Relaxed point defects in HgZn3O4 (Pmn21)

Each is one defect in a periodic cell, named by the atoms that it adds and removes. Nearby atoms may have rearranged, and its site needn't be the most stable one. Unless it was free, the lattice is the bulk crystal's, which may come from another functional.

One interstitial Ne atom (Hg8NeO32Zn24), relaxed in r2SCAN with the lattice free:
65
Lattice="6.7371 5.8243 5.3959 6.6797 -5.7623 5.4003 -0.0955 -23.169 -10.8111" pbc="T T T"
Zn 1.62 -21.218 -8.22
Hg 3.236 -24.16 -8.117
O 4.834 -21.138 -6.152
O 1.738 -15.331 -6.148
O 3.292 -18.246 -5.805
Zn 4.95 -19.309 -5.432
Zn 3.285 -16.3 -5.418
Zn 1.581 -13.501 -5.433
O 8.106 -25.153 -3.499
O 5.1 -19.388 -3.467
O 8.115 -19.356 -3.47
O 5.118 -13.59 -3.468
O 3.329 -10.385 -3.458
O 6.611 -22.246 -3.108
O 6.662 -16.419 -3.114
Hg 9.907 -24.099 -2.679
Zn 8.256 -21.176 -2.713
Zn 6.598 -18.37 -2.709
Zn 4.967 -15.408 -2.716
Zn 6.637 -12.603 -2.722
Hg 3.261 -12.531 -2.716
Zn 1.641 -9.642 -2.721
O 11.478 -21.085 -0.777
O 8.638 -15.217 -0.846
O 6.646 -12.794 -0.753
O 4.835 -9.606 -0.786
O 1.768 -3.728 -0.792
O 6.571 -18.515 -0.737
O 9.949 -18.244 -0.42
O 3.27 -6.708 -0.439
Hg 6.888 -16.278 -0.207
Zn 11.622 -19.272 -0.028
Zn 10.069 -16.314 -0.017
Zn 8.365 -13.438 -0.01
Hg 6.688 -10.65 -0.005
Zn 4.96 -7.825 -0.04
Zn 3.25 -4.71 -0.039
Zn 1.651 -1.921 -0.016
Ne 5.058 -5.739 0.94
O 8.187 -13.578 1.936
O 10.02 -10.327 1.946
O 8.173 -7.781 1.926
O 5.181 -2.016 1.926
O 3.391 1.161 1.945
O 5.135 -7.871 1.967
O 6.675 -10.681 2.284
O 6.747 -4.829 2.31
Zn 8.313 -9.604 2.644
Zn 11.685 -15.389 2.651
Hg 10.015 -12.47 2.696
Zn 6.661 -6.791 2.692
Zn 5.034 -3.83 2.678
Zn 6.703 -1.033 2.677
O 11.551 -9.559 4.644
O 6.663 -1.192 4.646
O 6.649 -6.945 4.662
O 8.545 -3.746 4.65
O 10.021 -6.7 4.979
Zn 8.372 -1.916 5.346
Zn 11.691 -7.735 5.361
Hg 6.69 -4.794 5.374
Zn 10.055 -4.764 5.379
Hg 6.754 0.931 5.414
O 10.012 1.268 7.375
Zn 11.742 -3.841 8.097
